Relaxed structures from a DFT study of vanadium on Zr's site in free-standing monolayer 1T-ZrSe2

They can include metastable forms and reference structures, such as a clean host or a free molecule. Learned potentials proposed many of the starting structures, and made any amorphous part.

A slab (Se72VZr35, charge +2, net moment 1 μB), relaxed in r2SCAN+rVV10:
108
Lattice="22.7573 0 0 -11.3786 19.7084 0 0 0 19" pbc="T T F"
Se 5.657 1.08 7.93
Se 9.469 1.086 7.937
Se 13.278 1.087 7.935
Se 17.094 1.081 7.93
Se -0.005 4.355 7.926
Se 3.768 4.352 7.929
Se 7.574 4.369 7.935
Se 11.374 4.373 7.939
Se 15.175 4.371 7.937
Se 18.982 4.354 7.933
Se -1.897 7.648 7.941
Se 1.887 7.647 7.937
Se 5.679 7.652 7.937
Se 9.477 7.659 7.94
Se 13.273 7.66 7.943
Se 17.071 7.654 7.944
Se -3.798 10.942 7.944
Se -0.006 10.938 7.939
Se 3.788 10.941 7.935
Se 7.584 10.95 7.937
Se 11.376 10.951 7.94
Se 15.166 10.952 7.945
Se -5.701 14.235 7.944
Se -1.906 14.228 7.94
Se 1.893 14.228 7.935
Se 5.692 14.235 7.934
Se 9.488 14.258 7.933
Se 13.265 14.256 7.937
Se -7.607 17.519 7.929
Se -3.809 17.512 7.938
Se -0.006 17.512 7.935
Se 3.799 17.513 7.933
Se 7.601 17.521 7.925
Se 1.78 1.023 7.973
Se 20.975 1.023 7.979
Se 11.377 17.646 7.983
Zr 1.87 3.236 9.493
Zr 20.879 3.239 9.497
Zr 5.671 3.27 9.492
Zr 9.474 3.275 9.502
Zr 13.276 3.275 9.502
Zr 17.079 3.27 9.493
Zr -0.004 6.544 9.507
Zr 3.779 6.547 9.5
Zr 18.968 6.549 9.507
Zr 7.577 6.561 9.503
Zr 11.374 6.563 9.508
Zr 15.172 6.561 9.507
Zr -1.9 9.842 9.508
Zr 1.892 9.842 9.504
Zr 5.684 9.847 9.501
Zr 17.064 9.848 9.51
Zr 9.478 9.853 9.505
Zr 13.271 9.853 9.509
Zr -3.802 13.135 9.509
Zr -0.004 13.132 9.503
Zr 3.794 13.135 9.5
Zr 7.59 13.146 9.499
Zr 15.159 13.146 9.509
Zr 11.374 13.15 9.497
Zr -5.709 16.427 9.51
Zr -1.905 16.42 9.505
Zr 1.897 16.42 9.5
Zr 5.7 16.426 9.502
Zr 9.499 16.456 9.502
Zr 13.249 16.456 9.503
Zr -7.638 19.703 9.493
Zr -3.815 19.702 9.501
Zr -0.005 19.702 9.5
Zr 3.804 19.702 9.496
Zr 7.626 19.702 9.497
V 11.371 19.698 9.497
Se -0.003 2.047 11.014
Se -9.602 18.677 11.017
Se 9.591 18.673 11.019
Se 3.769 2.172 11.069
Se 7.567 2.182 11.065
Se 11.374 2.182 11.068
Se 15.18 2.18 11.064
Se 18.979 2.171 11.07
Se -1.891 5.433 11.07
Se 1.886 5.433 11.066
Se 5.676 5.456 11.065
Se 9.473 5.465 11.07
Se 13.273 5.464 11.072
Se 17.071 5.455 11.069
Se -3.795 8.742 11.073
Se -0.002 8.74 11.07
Se 3.788 8.742 11.066
Se 7.58 8.753 11.069
Se 11.372 8.756 11.073
Se 15.167 8.752 11.075
Se -5.701 12.044 11.074
Se -1.901 12.037 11.071
Se 1.896 12.036 11.067
Se 5.693 12.044 11.064
Se 13.264 12.05 11.072
Se 9.481 12.05 11.067
Se -7.614 15.348 11.073
Se -3.806 15.33 11.072
Se -0.003 15.326 11.067
Se 3.799 15.328 11.065
Se 7.603 15.345 11.067
Se 11.374 15.345 11.074
Se -5.726 18.619 11.068
Se -1.91 18.612 11.066
Se 1.902 18.611 11.063
Se 5.715 18.616 11.064

A slab (Se72VZr35, charge +2, net moment 1 μB), relaxed in r2SCAN+rVV10:
108
Lattice="22.7573 0 0 -11.3786 19.7084 0 0 0 19" pbc="T T F"
Se 18.905 4.377 7.704
Se 20.926 0.855 7.833
Se 0.142 4.416 7.771
Se -1.928 7.692 7.78
Se 1.976 7.69 7.832
Se -0.015 10.981 7.828
Se 13.232 1.092 7.948
Se 17.031 1.063 7.85
Se 3.922 4.398 7.93
Se 15.156 4.364 7.914
Se 5.763 7.669 7.932
Se 17.041 7.659 7.884
Se 7.629 10.939 7.936
Se -3.842 10.979 7.884
Se 3.832 10.956 7.87
Se 5.705 14.21 7.898
Se -1.946 14.272 7.913
Se 1.874 14.256 7.872
Se 7.602 17.408 7.884
Se -0.049 17.539 7.942
Se 3.767 17.513 7.886
Se 9.409 1.1 8.028
Se 11.363 4.37 7.996
Se 9.496 7.65 8.005
Se 13.266 7.653 7.97
Se 11.383 10.938 7.998
Se 15.145 10.96 7.962
Se 9.513 14.208 7.954
Se -5.753 14.287 7.99
Se 13.256 14.27 8.045
Se 11.398 17.463 7.967
Se -3.872 17.56 8.026
Se 7.583 4.361 8.052
Se 5.531 1.059 8.176
Se -7.677 17.639 8.168
Se 1.548 1.094 8.519
Zr 20.812 3.283 9.062
Zr -0.027 6.628 9.274
Zr 7.6 19.67 9.334
Zr 17.061 3.243 9.417
Zr -3.793 6.567 9.384
Zr -1.905 9.875 9.384
Zr 1.878 9.895 9.373
Zr -0.017 13.156 9.429
Zr 3.769 13.153 9.419
Zr 5.636 16.421 9.44
V 11.134 19.226 9.449
Zr 13.277 3.269 9.523
Zr 2.074 3.609 9.489
Zr 15.186 6.545 9.498
Zr 3.872 6.706 9.474
Zr 17.065 9.841 9.481
Zr 5.708 9.887 9.483
Zr -3.8 13.136 9.482
Zr 7.559 13.091 9.497
Zr -1.919 16.429 9.52
Zr 1.865 16.425 9.468
Zr 0.008 19.704 9.537
Zr 3.801 19.687 9.469
Zr 7.594 0.006 9.619
Zr 9.501 3.289 9.601
Zr 7.63 6.574 9.596
Zr 11.403 6.559 9.565
Zr 9.506 9.839 9.57
Zr 13.281 9.825 9.551
Zr 11.389 13.102 9.589
Zr 15.162 13.101 9.562
Zr 9.376 16.287 9.551
Zr -5.702 16.405 9.591
Zr 5.746 3.291 9.688
Zr 13.288 16.365 9.737
Zr -7.561 19.671 9.924
Se 0.181 1.882 10.433
Se -1.837 5.328 10.806
Se 19.137 2.193 10.852
Se -0.011 8.747 10.92
Se 15.247 2.173 11.032
Se 17.146 5.428 10.981
Se 1.849 5.613 11.033
Se -3.747 8.703 10.972
Se 3.759 8.819 11.028
Se -1.895 12.02 10.999
Se 1.875 12.04 10.98
Se 5.652 12.063 11.048
Se -0.007 15.308 11.04
Se 3.773 15.315 11.015
Se 5.709 18.606 10.993
Se 9.443 18.596 11.037
Se 11.418 2.174 11.12
Se 13.321 5.453 11.093
Se 5.662 5.559 11.126
Se 11.395 8.749 11.131
Se 15.212 8.727 11.071
Se 7.561 8.793 11.105
Se -5.669 12.01 11.072
Se 9.439 12.038 11.109
Se 13.281 12.013 11.135
Se -3.797 15.305 11.1
Se 7.519 15.32 11.088
Se -9.767 18.576 11.143
Se -1.9 18.592 11.126
Se 1.904 18.595 11.057
Se 7.612 2.191 11.204
Se 3.747 2.339 11.202
Se 9.504 5.481 11.155
Se -7.577 15.287 11.198
Se 11.287 15.28 11.154
Se -5.673 18.569 11.296

A slab (Se72VZr35, charge +2, net moment 1 μB), relaxed in r2SCAN+rVV10:
108
Lattice="22.7573 0 0 -11.3786 19.7084 0 0 0 19" pbc="T T F"
Se 9.464 1.139 7.825
Se 13.296 1.14 7.822
Se -1.913 14.207 7.824
Se 1.914 14.207 7.821
Se -3.838 17.525 7.836
Se 0.001 17.538 7.78
Se 3.84 17.526 7.83
Se 7.535 4.382 7.94
Se 11.38 4.404 7.912
Se 15.226 4.383 7.939
Se -3.809 10.931 7.917
Se 0.001 10.919 7.904
Se 3.81 10.93 7.915
Se -5.746 14.213 7.897
Se 5.748 14.213 7.891
Se 5.558 1.068 7.974
Se 17.205 1.072 7.967
Se 1.195 1.178 7.983
Se 21.563 1.175 7.98
Se 3.687 4.324 8.029
Se 19.074 4.322 8.028
Se -1.881 7.658 7.991
Se 1.884 7.659 7.991
Se 5.67 7.651 7.957
Se 9.474 7.675 7.959
Se 13.286 7.675 7.96
Se 17.089 7.651 7.957
Se 7.602 10.956 7.972
Se 11.381 10.974 7.997
Se 15.159 10.957 7.974
Se 9.507 14.269 8.013
Se 13.255 14.269 8.016
Se -7.655 17.607 8.02
Se 7.662 17.606 8.013
Se 0.002 4.476 8.092
Se 11.378 17.627 8.169
Zr -1.892 16.418 9.331
Zr 1.896 16.419 9.328
Zr 7.651 0.022 9.371
Zr 11.382 0.005 9.362
Zr 15.114 0.024 9.364
Zr -3.777 13.116 9.438
Zr 3.781 13.117 9.434
Zr 0.001 13.155 9.398
Zr -5.668 16.342 9.414
Zr 5.672 16.346 9.406
Zr 5.667 3.293 9.532
Zr 9.481 3.311 9.469
Zr 13.279 3.312 9.468
Zr 17.093 3.296 9.531
Zr -3.8 6.606 9.529
Zr 3.803 6.606 9.53
Zr 7.581 6.568 9.52
Zr 11.38 6.578 9.507
Zr 15.179 6.569 9.52
Zr 9.482 9.845 9.545
Zr 13.278 9.845 9.545
Zr -5.698 9.868 9.521
Zr -1.891 9.871 9.502
Zr 1.893 9.872 9.502
Zr 5.7 9.868 9.52
Zr 0.002 6.629 9.63
Zr 7.606 13.134 9.556
Zr 11.38 13.124 9.586
Zr 15.155 13.135 9.561
Zr 9.511 16.411 9.602
Zr 13.248 16.414 9.602
Zr -1.837 3.375 9.72
Zr 1.841 3.373 9.718
Zr -7.393 19.587 9.732
Zr 7.401 19.591 9.72
V 11.378 19.604 9.868
Se 0.004 15.368 10.923
Se -1.882 18.607 10.931
Se 1.89 18.608 10.927
Se 7.601 2.15 11.014
Se 15.16 2.148 11.01
Se 11.381 2.154 10.98
Se -1.887 12.108 11.017
Se 1.891 12.109 11.016
Se -3.76 15.361 10.97
Se 3.766 15.362 10.964
Se 3.758 2.156 11.099
Se 19.004 2.155 11.097
Se 5.682 5.463 11.093
Se 9.48 5.453 11.063
Se 13.279 5.452 11.062
Se 17.078 5.462 11.092
Se 11.38 8.741 11.099
Se -3.783 8.772 11.086
Se 3.786 8.774 11.087
Se 7.574 8.752 11.091
Se 15.186 8.75 11.092
Se 0.001 8.871 11.119
Se 9.471 12.041 11.127
Se 13.286 12.039 11.129
Se -5.65 12.059 11.065
Se 5.653 12.061 11.061
Se -7.532 15.345 11.094
Se 7.533 15.345 11.09
Se -5.564 18.557 11.109
Se 5.572 18.559 11.099
Se -9.506 18.703 11.121
Se 9.509 18.704 11.12
Se 0.003 2.083 11.22
Se -1.891 5.537 11.196
Se 1.893 5.536 11.197
Se 11.379 15.333 11.186

A slab (Se72VZr35, net moment 1 μB), relaxed in r2SCAN+rVV10:
108
Lattice="22.7573 0 0 -11.3786 19.7084 0 0 0 19" pbc="T T F"
Se 5.658 1.084 7.929
Se 9.473 1.09 7.928
Se 13.283 1.09 7.928
Se 17.097 1.084 7.925
Se 0.003 4.363 7.932
Se 3.768 4.359 7.932
Se 7.576 4.376 7.926
Se 11.378 4.378 7.925
Se 15.18 4.376 7.924
Se 18.989 4.361 7.928
Se -1.89 7.654 7.937
Se 1.89 7.654 7.938
Se 5.68 7.662 7.933
Se 9.479 7.668 7.929
Se 13.278 7.668 7.928
Se 17.077 7.662 7.932
Se -3.791 10.949 7.935
Se 0 10.945 7.936
Se 3.793 10.949 7.936
Se 7.586 10.96 7.935
Se 11.379 10.962 7.933
Se 15.171 10.961 7.934
Se -5.696 14.244 7.938
Se -1.899 14.235 7.934
Se 1.899 14.235 7.934
Se 5.696 14.244 7.938
Se 9.491 14.269 7.939
Se 13.267 14.271 7.939
Se -7.605 17.524 7.934
Se -3.805 17.518 7.935
Se 0 17.517 7.931
Se 3.805 17.518 7.934
Se 7.607 17.522 7.933
Se 1.784 1.031 7.984
Se 20.973 1.032 7.977
Se 11.378 17.649 7.996
Zr 3.745 -0.001 9.5
Zr 7.568 0.003 9.494
Zr 11.379 0.001 9.491
Zr 15.19 0.002 9.495
Zr 19.012 0.004 9.491
Zr 1.868 3.241 9.505
Zr 20.885 3.237 9.497
Zr 5.67 3.276 9.483
Zr 9.476 3.282 9.487
Zr 13.279 3.281 9.486
Zr 17.083 3.279 9.479
Zr -0.001 6.549 9.509
Zr -3.782 6.552 9.495
Zr 3.784 6.552 9.496
Zr 7.58 6.566 9.49
Zr 11.379 6.569 9.488
Zr 15.176 6.568 9.489
Zr -1.897 9.848 9.5
Zr 1.896 9.847 9.5
Zr -5.688 9.852 9.495
Zr 5.688 9.853 9.498
Zr 9.483 9.859 9.494
Zr 13.274 9.861 9.493
Zr -3.797 13.141 9.498
Zr 0.001 13.138 9.497
Zr 3.798 13.141 9.499
Zr -7.593 13.151 9.498
Zr 7.595 13.151 9.497
Zr 11.378 13.159 9.493
Zr -5.702 16.435 9.505
Zr -1.901 16.427 9.497
Zr 1.9 16.427 9.496
Zr 5.7 16.435 9.504
Zr -9.499 16.46 9.518
Zr 9.496 16.464 9.519
V 11.382 19.69 9.491
Se -0.002 2.058 11.012
Se 15.182 2.192 11.05
Se -9.592 18.681 11.02
Se 9.593 18.684 11.016
Se 3.782 2.182 11.066
Se 7.577 2.191 11.052
Se 11.379 2.192 11.051
Se 18.976 2.181 11.061
Se -1.892 5.445 11.062
Se 1.891 5.446 11.065
Se 5.685 5.465 11.054
Se 9.481 5.472 11.052
Se 13.277 5.473 11.051
Se 17.072 5.463 11.052
Se 3.793 8.75 11.06
Se -3.794 8.75 11.058
Se 0 8.75 11.064
Se 7.587 8.757 11.057
Se 11.379 8.76 11.055
Se 15.172 8.757 11.055
Se -5.697 12.049 11.059
Se -1.898 12.043 11.06
Se 1.898 12.044 11.061
Se 5.697 12.05 11.06
Se 9.485 12.052 11.059
Se 13.272 12.051 11.058
Se -7.603 15.348 11.07
Se -3.799 15.334 11.061
Se 0 15.332 11.059
Se 3.8 15.335 11.061
Se 7.603 15.349 11.07
Se 11.379 15.341 11.076
Se -5.715 18.623 11.062
Se -1.904 18.619 11.054
Se 1.903 18.619 11.054
Se 5.717 18.626 11.059

A slab (Se72VZr35, net moment 3 μB), relaxed in r2SCAN+rVV10:
108
Lattice="22.7573 0 0 -11.3786 19.7084 0 0 0 19" pbc="T T F"
Se 5.672 1.08 7.926
Se 9.479 1.082 7.929
Se 13.28 1.083 7.931
Se 17.083 1.081 7.93
Se 0 4.378 7.936
Se 3.771 4.372 7.925
Se 7.58 4.376 7.91
Se 11.379 4.376 7.913
Se 15.177 4.378 7.915
Se 18.983 4.374 7.928
Se 1.884 7.665 7.949
Se 5.677 7.668 7.929
Se 9.479 7.667 7.913
Se 13.28 7.667 7.916
Se 17.08 7.668 7.932
Se 7.578 10.96 7.932
Se 11.38 10.955 7.915
Se 15.18 10.959 7.933
Se 9.478 14.253 7.93
Se 13.28 14.253 7.929
Se -7.587 17.519 7.936
Se 7.589 17.521 7.937
Se 1.825 1.054 7.954
Se 20.928 1.059 7.954
Se -1.886 7.664 7.951
Se -3.785 10.954 7.952
Se 0.001 10.951 7.962
Se 3.784 10.956 7.952
Se -5.684 14.243 7.952
Se -1.895 14.234 7.962
Se 1.897 14.234 7.964
Se 5.685 14.246 7.954
Se -3.799 17.508 7.95
Se 0.001 17.508 7.952
Se 3.801 17.509 7.954
Se 11.381 17.593 7.953
V -0.001 0.002 9.499
Zr 3.71 0 9.497
Zr 7.554 0 9.497
Zr 11.379 0 9.5
Zr 15.203 0 9.501
Zr 19.046 0.001 9.498
Zr -1.859 3.218 9.497
Zr 1.855 3.214 9.497
Zr 5.664 3.27 9.463
Zr 9.473 3.278 9.473
Zr 13.282 3.278 9.476
Zr 17.09 3.272 9.47
Zr -3.778 6.545 9.501
Zr 0.001 6.543 9.53
Zr 3.777 6.542 9.497
Zr 7.576 6.566 9.474
Zr 11.378 6.569 9.473
Zr 15.179 6.566 9.479
Zr -1.897 9.846 9.524
Zr 1.899 9.845 9.526
Zr -5.689 9.854 9.502
Zr 5.689 9.855 9.5
Zr 9.48 9.864 9.476
Zr 13.275 9.864 9.48
Zr -3.801 13.143 9.524
Zr 0.001 13.14 9.53
Zr 3.803 13.143 9.527
Zr -7.599 13.163 9.502
Zr 7.602 13.167 9.503
Zr 11.378 13.166 9.471
Zr -5.713 16.438 9.532
Zr -1.904 16.43 9.526
Zr 1.905 16.431 9.527
Zr 5.714 16.438 9.536
Zr -9.521 16.491 9.497
Zr 9.524 16.495 9.496
Se -0.002 2.114 11.041
Se 7.577 2.199 11.046
Se 11.377 2.201 11.049
Se 5.693 5.462 11.046
Se 9.481 5.474 11.038
Se 13.273 5.474 11.04
Se 7.594 8.753 11.049
Se 11.377 8.758 11.041
Se -9.55 18.65 11.041
Se 9.554 18.655 11.04
Se 3.788 2.187 11.059
Se 15.178 2.2 11.05
Se 18.968 2.189 11.06
Se -1.9 5.453 11.07
Se 1.901 5.453 11.068
Se 17.064 5.464 11.05
Se -3.801 8.749 11.071
Se 3.802 8.748 11.068
Se 0 8.753 11.087
Se 15.163 8.754 11.052
Se -5.702 12.042 11.071
Se -1.901 12.041 11.088
Se 1.9 12.041 11.089
Se 5.703 12.041 11.071
Se 9.494 12.045 11.051
Se 13.264 12.045 11.051
Se -7.607 15.336 11.071
Se -3.798 15.332 11.087
Se 0 15.334 11.089
Se 3.8 15.333 11.09
Se 7.609 15.338 11.072
Se 11.379 15.332 11.061
Se -5.706 18.629 11.069
Se -1.902 18.627 11.068
Se 1.9 18.627 11.071
Se 5.708 18.63 11.072

A slab (Se72VZr35, charge +1), relaxed in r2SCAN+rVV10:
108
Lattice="22.7573 0 0 -11.3786 19.7084 0 0 0 19" pbc="T T F"
Se -0.002 4.366 7.941
Se 3.807 4.356 7.936
Se 18.952 4.355 7.938
Se 0 10.941 7.946
Se -5.697 14.233 7.936
Se -1.9 14.23 7.942
Se 1.898 14.23 7.94
Se 5.697 14.232 7.934
Se 9.473 14.192 7.879
Se 13.285 14.193 7.88
Se -3.801 17.524 7.942
Se -0.001 17.522 7.947
Se 3.8 17.523 7.94
Se -7.567 17.566 7.892
Se 7.566 17.569 7.894
Se 11.378 17.605 7.871
Se 5.658 1.111 7.955
Se 9.471 1.102 7.97
Se 13.284 1.102 7.968
Se 17.102 1.11 7.956
Se 7.582 4.375 7.995
Se 11.378 4.375 7.997
Se 15.174 4.375 7.994
Se 5.688 7.635 7.979
Se 9.483 7.646 7.993
Se 13.273 7.647 7.993
Se 17.069 7.636 7.979
Se -1.908 7.652 7.958
Se 1.908 7.651 7.958
Se -3.801 10.942 7.955
Se 3.8 10.94 7.954
Se 7.586 10.926 7.959
Se 11.378 10.923 7.951
Se 15.172 10.927 7.96
Se 1.691 1.013 8.054
Se 21.063 1.013 8.058
Zr 9.55 16.443 9.32
Zr 13.208 16.446 9.321
Zr 1.964 3.322 9.44
Zr 20.793 3.323 9.447
Zr -3.806 6.606 9.546
Zr 0 6.564 9.503
Zr 3.805 6.606 9.547
Zr -1.89 9.859 9.511
Zr 1.889 9.859 9.511
Zr 5.704 9.874 9.524
Zr 9.478 9.854 9.537
Zr 13.279 9.853 9.537
Zr 17.052 9.875 9.525
Zr -3.794 13.14 9.508
Zr 0 13.15 9.511
Zr 3.794 13.14 9.506
Zr 11.379 13.13 9.472
Zr -7.597 13.169 9.512
Zr 7.596 13.168 9.511
Zr -5.718 16.415 9.496
Zr -1.907 16.421 9.503
Zr 1.908 16.421 9.501
Zr 5.719 16.414 9.494
Zr -7.605 19.7 9.502
Zr -3.799 19.693 9.507
Zr 0 19.695 9.515
Zr 3.798 19.693 9.502
Zr 7.604 19.698 9.511
Zr 5.711 3.268 9.563
Zr 9.49 3.281 9.559
Zr 13.268 3.282 9.558
Zr 17.047 3.267 9.564
Zr 7.588 6.563 9.569
Zr 11.378 6.577 9.57
Zr 15.169 6.562 9.568
V -0.006 0.246 9.731
Se -9.63 18.66 10.946
Se -7.652 15.367 11.015
Se 7.651 15.366 11.013
Se 11.378 15.385 10.974
Se 9.628 18.656 10.95
Se 0 2.092 11.1
Se 3.749 2.186 11.076
Se 7.571 2.16 11.107
Se 11.378 2.166 11.109
Se 15.184 2.159 11.106
Se 19.005 2.188 11.08
Se -1.87 5.42 11.077
Se 1.871 5.418 11.074
Se 5.672 5.466 11.11
Se 9.477 5.462 11.129
Se 13.279 5.462 11.128
Se 17.084 5.467 11.11
Se -3.778 8.749 11.095
Se 0 8.747 11.075
Se 3.778 8.749 11.095
Se 7.581 8.77 11.107
Se 11.378 8.767 11.113
Se 15.175 8.77 11.107
Se -5.694 12.05 11.078
Se -1.9 12.046 11.073
Se 1.9 12.046 11.072
Se 5.694 12.05 11.076
Se 9.498 12.071 11.067
Se 13.259 12.072 11.067
Se -3.813 15.338 11.062
Se 0 15.331 11.067
Se 3.812 15.337 11.06
Se -5.745 18.614 11.071
Se -1.913 18.607 11.077
Se 1.912 18.606 11.075
Se 5.74 18.612 11.072

A slab (Se72VZr35, charge +1, net moment 2 μB), relaxed in r2SCAN+rVV10:
108
Lattice="22.7573 0 0 -11.3786 19.7084 0 0 0 19" pbc="T T F"
Se 5.661 1.083 7.927
Se 9.474 1.088 7.93
Se 13.285 1.088 7.929
Se 17.1 1.083 7.926
Se 0.002 4.36 7.925
Se 3.771 4.359 7.927
Se 7.579 4.375 7.925
Se 11.38 4.377 7.925
Se 15.182 4.374 7.923
Se 18.99 4.359 7.925
Se -1.889 7.655 7.933
Se 1.893 7.654 7.935
Se 5.682 7.661 7.932
Se 9.481 7.667 7.928
Se 13.278 7.667 7.927
Se 17.078 7.661 7.929
Se -3.79 10.95 7.934
Se 0.002 10.945 7.935
Se 3.794 10.949 7.935
Se 7.588 10.959 7.935
Se 11.38 10.961 7.932
Se 15.172 10.961 7.934
Se -5.695 14.243 7.94
Se -1.897 14.235 7.936
Se 1.901 14.234 7.935
Se 5.698 14.243 7.938
Se 9.492 14.267 7.937
Se 13.268 14.269 7.938
Se -7.603 17.522 7.933
Se -3.804 17.517 7.937
Se 0.001 17.515 7.933
Se 3.806 17.517 7.934
Se 7.608 17.523 7.931
Se 1.785 1.028 7.978
Se 20.977 1.028 7.98
Se 11.381 17.651 7.994
Zr 3.746 -0.001 9.495
Zr 7.57 0.001 9.497
Zr 11.38 -0.001 9.493
Zr 15.19 0 9.494
Zr 19.012 0.002 9.494
Zr -1.872 3.241 9.494
Zr 1.871 3.239 9.497
Zr 5.671 3.275 9.482
Zr 9.477 3.282 9.488
Zr 13.28 3.281 9.487
Zr 17.084 3.277 9.482
Zr 0.001 6.548 9.502
Zr -3.782 6.552 9.492
Zr 3.786 6.551 9.495
Zr 7.582 6.565 9.49
Zr 11.38 6.568 9.489
Zr 15.177 6.567 9.488
Zr -1.894 9.847 9.5
Zr 1.898 9.846 9.5
Zr -5.687 9.852 9.496
Zr 5.69 9.852 9.499
Zr 9.484 9.858 9.495
Zr 13.276 9.86 9.494
Zr -3.795 13.141 9.501
Zr 0.002 13.137 9.499
Zr 3.8 13.141 9.501
Zr -7.592 13.15 9.5
Zr 7.596 13.151 9.498
Zr 11.378 13.157 9.494
Zr -5.701 16.434 9.508
Zr -1.899 16.426 9.501
Zr 1.902 16.425 9.5
Zr 5.705 16.435 9.504
Zr -9.498 16.459 9.515
Zr 9.5 16.464 9.516
V 11.381 19.693 9.497
Se 0 2.056 11.01
Se -9.591 18.681 11.02
Se 9.594 18.682 11.02
Se 3.781 2.181 11.064
Se 7.576 2.191 11.054
Se 11.381 2.191 11.054
Se 15.184 2.191 11.052
Se 18.979 2.181 11.063
Se -1.89 5.443 11.061
Se 1.891 5.442 11.062
Se 5.686 5.463 11.055
Se 9.482 5.472 11.054
Se 13.279 5.472 11.053
Se 17.075 5.464 11.053
Se -3.791 8.748 11.059
Se 0.001 8.747 11.063
Se 3.794 8.747 11.061
Se 7.588 8.756 11.059
Se 11.38 8.759 11.057
Se 15.173 8.756 11.057
Se -5.695 12.048 11.062
Se -1.897 12.041 11.063
Se 1.9 12.041 11.063
Se 5.699 12.048 11.062
Se 9.487 12.051 11.061
Se 13.272 12.05 11.061
Se -7.604 15.348 11.072
Se -3.799 15.333 11.066
Se 0.002 15.33 11.063
Se 3.803 15.333 11.064
Se 7.606 15.349 11.07
Se 11.38 15.342 11.077
Se -5.716 18.624 11.064
Se -1.902 18.618 11.059
Se 1.906 18.618 11.058
Se 5.718 18.624 11.063

A slab (Se72VZr35, charge +1, net moment 2 μB), relaxed in r2SCAN+rVV10:
108
Lattice="22.7573 0 0 -11.3786 19.7084 0 0 0 19" pbc="T T F"
Se 17.037 1.136 7.706
Se 21.065 1.153 7.796
Se 18.984 4.423 7.845
Se 7.615 17.362 7.788
Se 3.753 17.519 7.807
Se 13.275 1.109 7.884
Se 1.976 1.159 7.948
Se 0.091 4.435 7.873
Se 3.848 4.403 7.935
Se 15.181 4.396 7.897
Se -1.892 7.695 7.894
Se 1.927 7.678 7.912
Se 5.724 7.653 7.941
Se 17.059 7.702 7.936
Se 3.805 10.92 7.898
Se 7.617 10.892 7.944
Se -3.821 10.981 7.947
Se -0.023 10.962 7.896
Se 9.526 14.1 7.937
Se 1.865 14.231 7.861
Se 5.701 14.152 7.866
Se -1.944 14.258 7.931
Se -0.046 17.533 7.898
Se 5.671 1.101 8.014
Se 9.472 1.106 7.95
Se 7.605 4.39 7.974
Se 11.389 4.393 7.95
Se 9.504 7.663 7.994
Se 13.281 7.681 7.979
Se 11.393 10.956 8.044
Se 15.138 11.005 8.017
Se -5.753 14.285 8.028
Se -3.871 17.534 7.986
Se 13.227 14.383 8.178
Se -7.752 17.511 8.153
Se 11.191 17.803 8.543
Zr 18.959 0.048 9.055
Zr -1.825 3.244 9.335
Zr 5.628 16.423 9.314
Zr 15.171 -0.001 9.399
Zr 17.115 3.307 9.396
Zr 1.872 9.865 9.449
Zr 3.746 13.135 9.409
Zr 1.873 16.424 9.418
Zr 7.552 0.024 9.548
Zr 11.364 0.009 9.478
V 0.255 0.443 9.505
Zr 9.507 3.281 9.52
Zr 13.309 3.275 9.479
Zr 1.97 3.411 9.504
Zr 11.401 6.545 9.547
Zr -3.752 6.552 9.458
Zr -0.015 6.597 9.455
Zr 3.814 6.603 9.505
Zr 15.194 6.572 9.501
Zr -5.672 9.844 9.525
Zr 5.667 9.812 9.502
Zr -1.91 9.874 9.486
Zr 7.503 12.994 9.5
Zr -0.031 13.145 9.457
Zr -3.817 13.163 9.526
Zr 9.292 16.093 9.498
Zr -1.904 16.443 9.503
Zr 5.722 3.284 9.552
Zr 7.609 6.552 9.558
Zr 9.504 9.811 9.591
Zr 13.288 9.832 9.584
Zr -7.583 13.136 9.601
Zr -5.693 16.475 9.607
Zr 3.723 0.041 9.669
Zr 11.411 13.084 9.682
Zr -9.439 16.44 9.944
Se 9.822 18.591 10.456
Se 19.042 2.04 10.849
Se 5.847 18.644 10.82
Se 15.25 2.157 10.974
Se 17.121 5.413 11.018
Se -1.881 5.46 10.992
Se 0.001 8.78 11.033
Se 1.888 12.064 11.01
Se 0.014 15.342 11.024
Se 3.795 15.346 10.956
Se 1.965 18.612 10.985
Se 7.613 2.208 11.112
Se 11.424 2.179 11.058
Se 0.015 2.289 11.059
Se 3.798 2.294 11.134
Se 13.322 5.444 11.073
Se 1.89 5.532 11.073
Se 5.688 5.506 11.097
Se 9.507 5.46 11.11
Se 11.394 8.731 11.141
Se 15.208 8.726 11.105
Se -3.777 8.755 11.055
Se 3.769 8.784 11.065
Se 7.557 8.756 11.106
Se 5.627 12.043 11.056
Se 9.407 12.014 11.131
Se -5.675 12.051 11.119
Se -1.888 12.059 11.055
Se -3.782 15.345 11.106
Se 7.449 15.299 11.059
Se -1.858 18.624 11.068
Se 13.297 12.01 11.193
Se 11.228 15.273 11.21
Se -5.66 18.65 11.159
Se -9.534 18.816 11.207
Se -7.535 15.321 11.294
